Relaxed surfaces of ZrTe (P-6m2)

Miller indices refer to the conventional cell with roughly a = 3.8 Å, c = 3.9 Å. A slab's termination, or an adsorbate's site, needn't be the most stable one. Unless it was free, the lattice is the bulk crystal's, which may come from another functional.

A (10-10) slab (3 Te and 3 Zr atoms), relaxed in RPBE with the first 3 atoms held:
6
Lattice="3.8239 0 0 0 3.9108 0 0 0 22.7271" pbc="T T F"
Zr 0 0 6.438
Te 1.912 1.955 7.34
Zr 1.912 0 9.562
Te 0 1.955 10.681
Zr 0 0 12.852
Te 1.912 1.955 14.115

A (10-10) slab with H added as an adsorbate (1 H, 12 Te and 12 Zr atoms), relaxed in RPBE with the first 12 atoms held:
25
Lattice="0 7.8216 0 -7.6478 -3.9108 0 0 0 22.7271" pbc="T T F"
Te -5.736 -1.955 6.126
Te -5.736 1.955 6.126
Te -1.912 1.955 6.126
Te -1.912 5.866 6.126
Zr -3.824 0 7.388
Zr 0 0 7.388
Zr -3.824 3.911 7.388
Zr 0 3.911 7.388
Te -3.824 -1.955 9.562
Te -3.824 1.955 9.562
Te 0 1.955 9.562
Te 0 5.866 9.562
Zr -5.737 0.028 10.687
Zr -1.911 -0.028 10.687
Zr -5.737 3.882 10.687
Zr -1.911 3.939 10.687
Te -5.669 -1.955 12.757
Te -1.979 1.955 12.757
Te -5.859 1.955 13.088
Te -1.788 5.866 13.088
Zr -3.824 0 13.685
Zr -3.824 3.911 13.685
Zr 0 0.308 13.949
Zr 0 3.603 13.949
H 0 1.955 15.178
